Relaxed structures from a DFT study of Ga(NMe2)3 adsorbed on hydroxylated wurtzite ZnO(10-10), with 3.0 terminal OH, 3.0 bridging OH and 3.0 H2O per nm²

They can include metastable forms and reference structures, such as a clean host or a free molecule. Learned potentials proposed many of the starting structures, and made any amorphous part.

A slab (C6GaH50N3O80Zn64), relaxed in r2SCAN+rVV10 with the first 88 atoms held:
204
Lattice="12.9027 0 0 0 10.3924 0 0 0 38" pbc="T T F"
H 1.854 4.167 5.003
H 8.318 4.17 5.008
H 1.847 9.373 5
H 8.319 9.37 5.009
H 6.069 4.037 5.57
H 12.515 4.037 5.569
H 6.075 9.238 5.571
H 12.517 9.236 5.568
O 1.286 4.003 5.761
O 5.088 4.026 5.765
O 7.744 4.007 5.762
O 11.533 4.026 5.764
O 1.282 9.206 5.76
O 5.092 9.226 5.764
O 7.747 9.205 5.763
O 11.533 9.224 5.76
H 4.942 3.122 6.176
H 11.389 3.121 6.174
H 4.946 8.321 6.171
H 11.388 8.32 6.169
H 1.544 2.453 6.562
H 7.999 2.456 6.565
H 1.546 7.647 6.561
H 8.002 7.651 6.565
O 4.84 1.925 7.349
O 11.291 1.925 7.347
Zn 1.596 5.087 7.326
Zn 8.048 5.091 7.327
O 4.841 7.121 7.347
O 11.292 7.121 7.347
Zn 1.595 10.286 7.326
Zn 8.048 10.287 7.33
Zn 4.858 0.016 7.388
Zn 11.307 0.016 7.384
O 1.598 1.899 7.387
O 8.049 1.902 7.389
Zn 4.857 5.213 7.388
Zn 11.308 5.212 7.388
O 1.599 7.095 7.386
O 8.051 7.097 7.39
Zn 3.285 2.573 8.286
Zn 6.37 2.577 8.334
Zn 9.738 2.574 8.288
Zn 12.822 2.575 8.333
O 3.223 4.545 8.29
O 9.675 4.546 8.292
Zn 3.287 7.769 8.285
Zn 6.372 7.772 8.333
Zn 9.739 7.77 8.288
Zn 12.823 7.772 8.332
O 3.223 9.742 8.289
O 9.676 9.742 8.292
O 0.008 4.541 8.365
O 6.46 4.542 8.366
O 0.007 9.737 8.365
O 6.46 9.737 8.367
O 3.217 1.942 10.145
O 9.669 1.943 10.146
O 3.217 7.139 10.144
O 9.669 7.139 10.147
O 0 1.941 10.18
O 6.451 1.942 10.181
Zn 0.002 5.164 10.217
Zn 3.221 5.161 10.169
Zn 6.453 5.164 10.218
Zn 9.673 5.161 10.171
O 0 7.138 10.18
O 6.451 7.138 10.181
Zn 0.001 10.359 10.217
Zn 3.221 10.357 10.169
Zn 6.452 10.36 10.218
Zn 9.673 10.357 10.171
Zn 1.617 2.58 11.08
Zn 4.825 2.575 11.082
Zn 8.068 2.58 11.08
Zn 11.278 2.576 11.082
O 1.624 4.546 11.136
O 4.824 4.545 11.131
O 8.075 4.546 11.136
O 11.277 4.545 11.132
Zn 1.617 7.777 11.079
Zn 4.826 7.771 11.081
Zn 8.068 7.777 11.08
Zn 11.279 7.772 11.082
O 1.623 9.742 11.136
O 4.824 9.74 11.131
O 8.075 9.743 11.136
O 11.276 9.74 11.132
O 11.291 7.149 12.95
O 8.054 7.153 12.938
O 1.605 1.964 12.958
O 4.834 1.966 12.959
O 8.051 1.963 12.952
O 11.296 1.962 12.956
Zn 1.613 5.192 12.998
Zn 4.827 5.174 12.995
Zn 8.053 5.185 12.99
Zn 11.302 5.178 12.989
O 4.82 7.147 12.954
O 1.608 7.162 12.964
Zn 1.614 10.382 12.99
Zn 4.838 10.386 12.975
Zn 8.065 10.39 12.985
Zn 11.286 10.384 12.976
Zn -0.001 2.595 13.904
Zn 3.219 2.616 13.879
Zn 6.449 2.578 13.916
Zn 9.668 2.578 13.877
O 6.448 4.55 13.919
O 9.676 4.548 13.892
Zn 3.224 7.748 13.929
Zn 6.442 7.781 13.872
Zn 9.665 7.779 13.863
Zn 12.894 7.765 13.904
O 3.229 9.723 13.88
O 12.896 9.745 13.903
O 6.454 9.759 13.906
O 9.675 9.752 13.906
O 0.009 4.569 13.957
O 3.212 4.588 13.962
Zn 3.338 0.004 15.699
Zn 12.797 0.016 15.74
O 9.668 1.95 15.725
O 3.226 1.966 15.719
Zn 9.741 5.189 15.73
O 6.444 7.164 15.717
O 9.662 7.154 15.707
O 6.459 1.943 15.787
O 12.877 1.984 15.784
Zn 6.363 5.2 15.78
Zn 12.863 5.17 15.838
O 12.884 7.145 15.785
O 3.199 7.159 15.825
Zn 6.4 10.365 15.767
Zn 9.754 10.377 15.755
Zn 3.289 5.182 15.854
O 1.619 9.798 16.562
Zn 1.622 2.49 16.721
Zn 4.835 2.62 16.695
Zn 11.254 2.646 16.702
O 4.85 4.514 16.746
O 8.067 4.508 16.664
O 11.269 4.554 16.747
Zn 8.046 7.676 16.718
Zn 1.595 7.797 16.673
Zn 11.253 7.816 16.696
O 4.841 9.741 16.719
O 8.077 9.694 16.686
O 11.294 9.73 16.747
Zn 8.074 2.511 16.754
O 1.617 4.502 16.793
Zn 4.87 7.818 16.785
H 1.669 10.345 17.4
H 8.104 5.093 17.477
H 8.12 10.237 17.514
H 4.749 0.49 17.837
H 1.662 4.81 17.78
H 11.187 0.544 17.902
H 11.067 5.718 17.867
H 5.025 5.866 18.051
O 1.893 1.339 18.281
O 4.6 1.382 18.303
O 8.396 1.434 18.325
O 11.045 1.444 18.326
O 8.259 6.588 18.293
O 10.91 6.617 18.303
O 5.096 6.782 18.386
H 3.624 1.379 18.486
H 10.06 1.458 18.515
H 9.932 6.631 18.503
O 1.154 7.757 18.59
H 7.464 6.663 18.835
H 0.634 8.527 18.847
H 1.271 1.45 19.006
H 7.826 1.605 19.079
H 0.37 3.406 19.237
H 2.824 3.235 19.338
H 3.184 9.263 19.344
N 1.722 5.028 19.427
H 3.803 4.689 19.526
H 12.516 4.972 19.519
H 4.151 7.085 19.462
C 2.87 4.212 19.83
C 0.47 4.351 19.787
Ga 1.725 6.812 20.115
C 3.686 8.921 20.249
H 4.735 9.224 20.199
N 3.592 7.45 20.341
H 11.776 7.063 20.425
H 2.899 4.023 20.915
H 0.407 4.118 20.859
H 3.214 9.393 21.113
H 5.434 7.152 21.315
C 12.129 7.194 21.448
C 4.374 6.95 21.488
N 0.652 7.463 21.479
H 4.238 5.876 21.594
H 11.575 8.035 21.888
H 11.85 6.293 22.02
H 4.07 7.438 22.413
C 1.116 7.667 22.83
H 2.161 7.975 22.849
H 0.536 8.466 23.313
H 1.017 6.773 23.472

A slab (C6GaH50N3O80Zn64), relaxed in r2SCAN+rVV10 with the first 88 atoms held:
204
Lattice="12.9027 0 0 0 10.3924 0 0 0 38" pbc="T T F"
H 1.854 4.167 5.003
H 8.318 4.17 5.008
H 1.847 9.373 5
H 8.319 9.37 5.009
H 6.069 4.037 5.57
H 12.515 4.037 5.569
H 6.075 9.238 5.571
H 12.517 9.236 5.568
O 1.286 4.003 5.761
O 5.088 4.026 5.765
O 7.744 4.007 5.762
O 11.533 4.026 5.764
O 1.282 9.206 5.76
O 5.092 9.226 5.764
O 7.747 9.205 5.763
O 11.533 9.224 5.76
H 4.942 3.122 6.176
H 11.389 3.121 6.174
H 4.946 8.321 6.171
H 11.388 8.32 6.169
H 1.544 2.453 6.562
H 7.999 2.456 6.565
H 1.546 7.647 6.561
H 8.002 7.651 6.565
O 4.84 1.925 7.349
O 11.291 1.925 7.347
Zn 1.596 5.087 7.326
Zn 8.048 5.091 7.327
O 4.841 7.121 7.347
O 11.292 7.121 7.347
Zn 1.595 10.286 7.326
Zn 8.048 10.287 7.33
Zn 4.858 0.016 7.388
Zn 11.307 0.016 7.384
O 1.598 1.899 7.387
O 8.049 1.902 7.389
Zn 4.857 5.213 7.388
Zn 11.308 5.212 7.388
O 1.599 7.095 7.386
O 8.051 7.097 7.39
Zn 3.285 2.573 8.286
Zn 6.37 2.577 8.334
Zn 9.738 2.574 8.288
Zn 12.822 2.575 8.333
O 3.223 4.545 8.29
O 9.675 4.546 8.292
Zn 3.287 7.769 8.285
Zn 6.372 7.772 8.333
Zn 9.739 7.77 8.288
Zn 12.823 7.772 8.332
O 3.223 9.742 8.289
O 9.676 9.742 8.292
O 0.008 4.541 8.365
O 6.46 4.542 8.366
O 0.007 9.737 8.365
O 6.46 9.737 8.367
O 3.217 1.942 10.145
O 9.669 1.943 10.146
O 3.217 7.139 10.144
O 9.669 7.139 10.147
O 0 1.941 10.18
O 6.451 1.942 10.181
Zn 0.002 5.164 10.217
Zn 3.221 5.161 10.169
Zn 6.453 5.164 10.218
Zn 9.673 5.161 10.171
O 0 7.138 10.18
O 6.451 7.138 10.181
Zn 0.001 10.359 10.217
Zn 3.221 10.357 10.169
Zn 6.452 10.36 10.218
Zn 9.673 10.357 10.171
Zn 1.617 2.58 11.08
Zn 4.825 2.575 11.082
Zn 8.068 2.58 11.08
Zn 11.278 2.576 11.082
O 1.624 4.546 11.136
O 4.824 4.545 11.131
O 8.075 4.546 11.136
O 11.277 4.545 11.132
Zn 1.617 7.777 11.079
Zn 4.826 7.771 11.081
Zn 8.068 7.777 11.08
Zn 11.279 7.772 11.082
O 1.623 9.742 11.136
O 4.824 9.74 11.131
O 8.075 9.743 11.136
O 11.276 9.74 11.132
O 8.054 1.96 12.947
O 1.591 1.959 12.952
O 4.839 1.964 12.955
O 11.3 1.956 12.956
Zn 1.593 5.192 12.987
Zn 4.839 5.188 12.98
Zn 8.072 5.195 12.986
Zn 11.296 5.182 12.988
O 1.593 7.162 12.956
O 4.841 7.16 12.959
O 8.053 7.163 12.954
O 11.295 7.156 12.961
Zn 1.593 10.384 12.984
Zn 4.837 10.387 12.976
Zn 8.072 10.385 12.985
Zn 11.293 10.376 12.992
Zn 3.208 2.599 13.863
Zn 6.455 2.599 13.892
Zn 9.675 2.581 13.879
Zn 12.898 2.568 13.94
O 0.002 4.549 13.934
O 3.215 4.569 13.895
O 6.457 4.574 13.918
O 9.676 4.555 13.903
Zn 3.213 7.765 13.882
Zn 6.452 7.765 13.916
Zn 9.672 7.778 13.891
Zn 12.896 7.776 13.933
O 3.221 9.741 13.89
O 6.448 9.744 13.91
O 0.003 9.755 13.945
O 9.672 9.751 13.913
Zn 3.183 0.035 15.691
Zn 6.486 0.027 15.725
O 3.194 1.974 15.706
O 9.665 1.955 15.716
Zn 3.282 5.178 15.745
O 9.649 7.148 15.735
O 3.215 7.158 15.741
O 6.463 1.971 15.757
O 12.9 1.96 15.818
Zn 6.404 5.189 15.781
Zn 9.752 5.183 15.755
Zn 12.83 5.169 15.799
O 12.901 7.142 15.805
O 6.447 7.174 15.806
Zn 9.756 10.385 15.77
Zn 12.823 10.38 15.818
O 4.829 9.706 16.639
Zn 4.832 2.626 16.671
Zn 11.256 2.611 16.736
O 1.621 4.505 16.711
O 4.837 4.539 16.702
O 8.07 4.505 16.69
O 11.28 4.524 16.738
Zn 4.819 7.721 16.74
Zn 11.262 7.81 16.714
O 1.62 9.686 16.703
O 8.062 9.717 16.709
O 11.279 9.714 16.742
Zn 1.609 2.511 16.822
Zn 8.082 2.499 16.785
Zn 1.613 7.69 16.789
Zn 8.079 7.723 16.798
H 4.802 10.287 17.45
H 1.67 5.068 17.533
H 8.113 5.057 17.517
H 1.675 10.256 17.535
H 8.111 10.339 17.52
H 4.718 5.654 17.908
H 11.173 5.715 17.92
H 11.145 0.558 18
H 3.555 1.342 18.193
O 4.56 1.419 18.191
O 1.923 1.301 18.261
O 8.322 1.346 18.288
O 1.936 6.585 18.337
O 4.582 6.552 18.346
O 8.361 6.599 18.333
O 11.027 6.62 18.329
O 10.934 1.462 18.352
H 9.93 1.434 18.49
H 3.598 6.579 18.544
H 10.047 6.631 18.528
H 6.139 3.779 18.901
H 7.686 1.56 19.038
H 6.133 8.969 18.959
H 1.383 6.748 19.106
H 7.797 6.77 19.093
H 2.041 1.562 19.199
H 3.608 9.001 19.158
H 3.46 3.757 19.257
H 7.719 3.93 19.692
C 6.674 3.619 19.843
C 6.155 9.209 20.049
Ga 4.918 1.378 20.101
N 6.613 2.22 20.243
C 3.782 9.2 20.24
H 7.073 9.772 20.229
C 3.118 3.587 20.284
H 2.056 3.875 20.328
N 4.995 9.939 20.495
H 6.239 4.305 20.588
H 6.234 8.241 20.566
H 2.909 9.747 20.603
N 3.292 2.192 20.658
H 3.804 8.216 20.73
H 3.665 4.29 20.934
H 8.374 2.254 21.407
C 7.304 2.03 21.513
H 7.207 0.996 21.849
C 2.877 1.975 22.034
H 1.805 2.182 22.156
H 3.056 0.939 22.327
H 6.912 2.68 22.311
H 3.412 2.621 22.751

A slab (C6GaH50N3O80Zn64), relaxed in r2SCAN+rVV10 with the first 88 atoms held:
204
Lattice="12.9027 0 0 0 10.3924 0 0 0 38" pbc="T T F"
H 1.854 4.167 5.003
H 8.318 4.17 5.008
H 1.847 9.373 5
H 8.319 9.37 5.009
H 6.069 4.037 5.57
H 12.515 4.037 5.569
H 6.075 9.238 5.571
H 12.517 9.236 5.568
O 1.286 4.003 5.761
O 5.088 4.026 5.765
O 7.744 4.007 5.762
O 11.533 4.026 5.764
O 1.282 9.206 5.76
O 5.092 9.226 5.764
O 7.747 9.205 5.763
O 11.533 9.224 5.76
H 4.942 3.122 6.176
H 11.389 3.121 6.174
H 4.946 8.321 6.171
H 11.388 8.32 6.169
H 1.544 2.453 6.562
H 7.999 2.456 6.565
H 1.546 7.647 6.561
H 8.002 7.651 6.565
O 4.84 1.925 7.349
O 11.291 1.925 7.347
Zn 1.596 5.087 7.326
Zn 8.048 5.091 7.327
O 4.841 7.121 7.347
O 11.292 7.121 7.347
Zn 1.595 10.286 7.326
Zn 8.048 10.287 7.33
Zn 4.858 0.016 7.388
Zn 11.307 0.016 7.384
O 1.598 1.899 7.387
O 8.049 1.902 7.389
Zn 4.857 5.213 7.388
Zn 11.308 5.212 7.388
O 1.599 7.095 7.386
O 8.051 7.097 7.39
Zn 3.285 2.573 8.286
Zn 6.37 2.577 8.334
Zn 9.738 2.574 8.288
Zn 12.822 2.575 8.333
O 3.223 4.545 8.29
O 9.675 4.546 8.292
Zn 3.287 7.769 8.285
Zn 6.372 7.772 8.333
Zn 9.739 7.77 8.288
Zn 12.823 7.772 8.332
O 3.223 9.742 8.289
O 9.676 9.742 8.292
O 0.008 4.541 8.365
O 6.46 4.542 8.366
O 0.007 9.737 8.365
O 6.46 9.737 8.367
O 3.217 1.942 10.145
O 9.669 1.943 10.146
O 3.217 7.139 10.144
O 9.669 7.139 10.147
O 0 1.941 10.18
O 6.451 1.942 10.181
Zn 0.002 5.164 10.217
Zn 3.221 5.161 10.169
Zn 6.453 5.164 10.218
Zn 9.673 5.161 10.171
O 0 7.138 10.18
O 6.451 7.138 10.181
Zn 0.001 10.359 10.217
Zn 3.221 10.357 10.169
Zn 6.452 10.36 10.218
Zn 9.673 10.357 10.171
Zn 1.617 2.58 11.08
Zn 4.825 2.575 11.082
Zn 8.068 2.58 11.08
Zn 11.278 2.576 11.082
O 1.624 4.546 11.136
O 4.824 4.545 11.131
O 8.075 4.546 11.136
O 11.277 4.545 11.132
Zn 1.617 7.777 11.079
Zn 4.826 7.771 11.081
Zn 8.068 7.777 11.08
Zn 11.279 7.772 11.082
O 1.623 9.742 11.136
O 4.824 9.74 11.131
O 8.075 9.743 11.136
O 11.276 9.74 11.132
O 8.044 7.155 12.94
O 11.287 7.152 12.946
Zn 8.059 0.001 12.983
O 1.61 1.962 12.956
O 4.834 1.962 12.959
O 8.047 1.967 12.954
O 11.296 1.96 12.954
Zn 1.615 5.177 13.005
Zn 4.824 5.183 12.993
Zn 8.053 5.187 12.986
Zn 11.306 5.18 12.989
O 1.618 7.151 12.956
O 4.825 7.158 12.967
Zn 1.62 10.382 12.991
Zn 4.832 10.381 12.98
Zn 11.295 10.383 12.978
Zn 9.661 7.788 13.844
Zn 0.004 2.592 13.907
Zn 3.217 2.616 13.886
Zn 6.442 2.58 13.912
Zn 9.672 2.583 13.866
O 0.001 4.563 13.94
O 6.448 4.555 13.923
O 9.672 4.552 13.886
Zn 3.213 7.742 13.938
Zn 0.002 7.76 13.885
Zn 6.446 7.787 13.887
O 0.001 9.74 13.903
O 3.229 9.718 13.897
O 6.453 9.764 13.92
O 9.671 9.759 13.899
O 3.227 4.587 13.957
Zn 3.32 0.008 15.72
Zn 9.749 0.015 15.739
Zn 12.829 0.008 15.748
O 3.231 1.962 15.723
O 9.665 1.977 15.723
Zn 9.758 5.188 15.719
O 9.647 7.152 15.687
Zn 6.396 0.003 15.773
O 6.451 1.974 15.798
O 12.882 1.967 15.777
Zn 6.364 5.193 15.772
O 12.884 7.134 15.751
O 3.184 7.156 15.841
O 6.461 7.165 15.75
Zn 0.038 5.136 15.853
Zn 3.201 5.145 15.877
Zn 11.252 7.85 16.579
O 1.629 9.748 16.601
Zn 1.619 2.572 16.725
Zn 4.815 2.645 16.695
Zn 11.275 2.655 16.683
O 8.07 4.531 16.677
O 11.279 4.569 16.741
Zn 8.069 7.697 16.737
Zn 1.562 7.75 16.719
Zn 4.85 7.84 16.688
O 4.848 9.75 16.729
O 8.076 9.713 16.686
O 11.284 9.75 16.717
Zn 8.077 2.526 16.756
O 1.614 4.504 16.789
O 4.842 4.553 16.771
H 1.671 10.326 17.419
H 8.144 5.088 17.495
H 8.129 10.258 17.512
H 11.185 5.724 17.765
H 4.743 0.524 17.863
H 11.201 0.555 17.892
H 4.935 5.745 17.888
O 11.099 6.635 18.24
O 1.894 1.358 18.258
O 4.574 1.414 18.314
O 8.405 1.452 18.328
O 11.062 1.455 18.317
O 5.052 6.662 18.291
O 8.462 6.657 18.316
H 3.591 1.394 18.474
H 10.079 1.47 18.509
H 1.734 4.841 18.474
H 10.126 6.686 18.485
H 12.877 7.328 18.578
O 0.931 7.507 18.589
H 1.223 1.353 18.946
H 4.334 6.838 19.014
H 7.829 6.774 19.029
H 7.833 1.616 19.082
H 2.952 9.124 19.081
H 12.492 4.72 19.358
H 0.404 3.163 19.523
N 1.683 4.855 19.529
H 2.775 3.051 19.692
H 3.759 4.528 19.711
H 4.612 9.095 19.686
C 0.401 4.2 19.864
C 3.574 8.841 19.933
C 2.826 4.08 20.052
Ga 1.67 6.773 20.151
N 3.455 7.406 20.209
H 11.711 6.365 20.708
H 3.276 9.459 20.792
H 0.241 4.235 20.942
H 2.798 4.079 21.143
H 5.365 7.152 21.056
C 4.31 7.049 21.339
H 11.687 7.981 21.412
H 4.146 6.015 21.645
C 12.069 6.955 21.551
N 0.611 6.909 21.662
H 4.144 7.693 22.212
H 11.6 6.559 22.463
H 0.761 8.79 22.665
C 1.064 7.733 22.763
H 2.149 7.704 22.857
H 0.643 7.37 23.712

A slab (C6GaH50N3O80Zn64), relaxed in r2SCAN+rVV10 with the first 88 atoms held:
204
Lattice="12.9027 0 0 0 10.3924 0 0 0 38" pbc="T T F"
H 1.854 4.167 5.003
H 8.318 4.17 5.008
H 1.847 9.373 5
H 8.319 9.37 5.009
H 6.069 4.037 5.57
H 12.515 4.037 5.569
H 6.075 9.238 5.571
H 12.517 9.236 5.568
O 1.286 4.003 5.761
O 5.088 4.026 5.765
O 7.744 4.007 5.762
O 11.533 4.026 5.764
O 1.282 9.206 5.76
O 5.092 9.226 5.764
O 7.747 9.205 5.763
O 11.533 9.224 5.76
H 4.942 3.122 6.176
H 11.389 3.121 6.174
H 4.946 8.321 6.171
H 11.388 8.32 6.169
H 1.544 2.453 6.562
H 7.999 2.456 6.565
H 1.546 7.647 6.561
H 8.002 7.651 6.565
O 4.84 1.925 7.349
O 11.291 1.925 7.347
Zn 1.596 5.087 7.326
Zn 8.048 5.091 7.327
O 4.841 7.121 7.347
O 11.292 7.121 7.347
Zn 1.595 10.286 7.326
Zn 8.048 10.287 7.33
Zn 4.858 0.016 7.388
Zn 11.307 0.016 7.384
O 1.598 1.899 7.387
O 8.049 1.902 7.389
Zn 4.857 5.213 7.388
Zn 11.308 5.212 7.388
O 1.599 7.095 7.386
O 8.051 7.097 7.39
Zn 3.285 2.573 8.286
Zn 6.37 2.577 8.334
Zn 9.738 2.574 8.288
Zn 12.822 2.575 8.333
O 3.223 4.545 8.29
O 9.675 4.546 8.292
Zn 3.287 7.769 8.285
Zn 6.372 7.772 8.333
Zn 9.739 7.77 8.288
Zn 12.823 7.772 8.332
O 3.223 9.742 8.289
O 9.676 9.742 8.292
O 0.008 4.541 8.365
O 6.46 4.542 8.366
O 0.007 9.737 8.365
O 6.46 9.737 8.367
O 3.217 1.942 10.145
O 9.669 1.943 10.146
O 3.217 7.139 10.144
O 9.669 7.139 10.147
O 0 1.941 10.18
O 6.451 1.942 10.181
Zn 0.002 5.164 10.217
Zn 3.221 5.161 10.169
Zn 6.453 5.164 10.218
Zn 9.673 5.161 10.171
O 0 7.138 10.18
O 6.451 7.138 10.181
Zn 0.001 10.359 10.217
Zn 3.221 10.357 10.169
Zn 6.452 10.36 10.218
Zn 9.673 10.357 10.171
Zn 1.617 2.58 11.08
Zn 4.825 2.575 11.082
Zn 8.068 2.58 11.08
Zn 11.278 2.576 11.082
O 1.624 4.546 11.136
O 4.824 4.545 11.131
O 8.075 4.546 11.136
O 11.277 4.545 11.132
Zn 1.617 7.777 11.079
Zn 4.826 7.771 11.081
Zn 8.068 7.777 11.08
Zn 11.279 7.772 11.082
O 1.623 9.742 11.136
O 4.824 9.74 11.131
O 8.075 9.743 11.136
O 11.276 9.74 11.132
O 11.285 1.954 12.945
O 1.604 1.961 12.954
O 4.84 1.959 12.96
O 8.032 1.963 12.957
Zn 1.612 5.191 12.985
Zn 4.843 5.183 12.983
Zn 8.062 5.191 12.984
Zn 11.292 5.187 12.98
O 1.603 7.16 12.951
O 4.844 7.159 12.96
O 8.048 7.161 12.951
O 11.293 7.157 12.956
Zn 1.618 10.384 12.994
Zn 4.838 10.38 12.989
Zn 8.051 10.386 12.994
Zn 11.288 10.375 12.983
Zn 3.221 2.567 13.895
Zn 6.437 2.568 13.944
Zn 9.661 2.584 13.86
Zn 12.892 2.582 13.888
O 3.221 4.542 13.89
O 6.459 4.547 13.911
O 0.003 4.559 13.919
O 9.675 4.557 13.897
Zn -0.001 7.773 13.911
Zn 3.217 7.797 13.87
Zn 6.453 7.793 13.911
Zn 9.667 7.777 13.878
O 0.003 9.748 13.914
O 9.668 9.747 13.898
O 3.227 9.768 13.937
O 6.446 9.77 13.951
O 9.658 1.954 15.698
Zn 3.296 5.195 15.722
Zn 9.758 5.184 15.744
O 9.663 7.148 15.726
O 3.198 7.159 15.714
Zn 9.744 10.382 15.745
O 3.213 1.956 15.757
O 6.403 1.973 15.841
O 12.868 1.957 15.755
Zn 6.421 5.194 15.757
Zn 12.83 5.185 15.776
O 6.469 7.165 15.783
O 12.897 7.155 15.789
Zn 3.322 10.385 15.806
Zn 6.368 10.386 15.826
Zn 12.826 10.377 15.768
Zn 1.581 2.51 16.709
Zn 11.25 2.623 16.689
O 1.621 4.513 16.67
O 8.084 4.494 16.68
O 11.288 4.534 16.733
O 4.854 4.595 16.682
Zn 4.819 7.792 16.662
Zn 11.267 7.825 16.695
O 1.609 9.707 16.69
O 8.067 9.712 16.696
O 11.283 9.731 16.724
Zn 8.079 2.481 16.765
Zn 4.79 2.665 16.755
Zn 1.615 7.704 16.757
Zn 8.083 7.718 16.767
O 4.838 9.703 16.786
H 8.13 5.045 17.504
H 1.676 5.057 17.499
H 1.604 10.277 17.506
H 8.154 10.321 17.5
H 4.749 5.688 17.822
H 11.193 0.548 17.911
H 11.192 5.728 17.899
O 8.417 1.347 18.278
O 1.715 1.423 18.307
O 11.024 1.448 18.316
O 1.934 6.615 18.321
O 4.6 6.583 18.291
O 8.388 6.611 18.323
O 11.049 6.63 18.319
H 10.021 1.434 18.47
H 3.618 6.579 18.48
H 10.069 6.641 18.513
H 4.98 10.053 18.534
H 3.255 1.959 18.572
O 4.203 2.272 18.599
H 1.042 1.599 18.971
H 7.798 1.586 19.03
H 6.319 3.897 18.99
H 1.339 6.747 19.064
H 7.815 6.747 19.081
H 6.054 8.217 19.596
H 3.628 8.426 19.619
H 7.071 9.691 19.632
N 4.998 10.048 19.58
H 2.895 10.052 19.631
H 7.922 3.944 19.753
C 6.871 3.664 19.906
C 6.151 9.231 19.996
C 3.718 9.442 20.007
Ga 4.994 1.62 20.137
N 6.773 2.24 20.221
H 2.425 2.919 20.601
H 6.469 4.307 20.706
H 6.187 9.174 21.086
H 3.67 9.418 21.095
H 8.539 2.241 21.365
H 1.816 1.515 21.507
C 7.483 1.96 21.464
C 2.559 2.335 21.514
N 3.918 1.866 21.622
H 7.45 0.893 21.695
H 7.072 2.51 22.325
H 2.303 2.986 22.363
H 5.186 0.797 22.911
C 4.159 1.168 22.86
H 3.486 0.302 23.007
H 4.009 1.827 23.728
